Relaxed structures: Zr6GeSb2

The Ge and Sb atoms of Zr6GeSb2 were arranged in different patterns on the sites that they share. All patterns used one cell of 18 atoms with 6 of these sites, and the atoms and the lattice relaxed.

Zr6GeSb2 (P-6), relaxed in r2SCAN (VASP):
{"group": "P-6", "cell": {"a": 7.572, "c": 3.997}, "sites": [["Ge", "1f", "2/3", "1/3", 0.5], ["Sb", "1a", 0, 0, 0], ["Sb", "1d", "1/3", "2/3", 0.5], ["Zr", "3j", 0.4146, 0.4023, 0], ["Zr", "3k", 0.268, 0.0115, 0.5]]}

Zr6GeSb2 (P-6), relaxed in PBEsol (GPAW):
{"group": "P-6", "cell": {"a": 7.499, "c": 3.933}, "sites": [["Ge", "1f", "2/3", "1/3", 0.5], ["Sb", "1a", 0, 0, 0], ["Sb", "1d", "1/3", "2/3", 0.5], ["Zr", "3j", 0.4141, 0.0116, 0], ["Zr", "3k", 0.2687, 0.2575, 0.5]]}
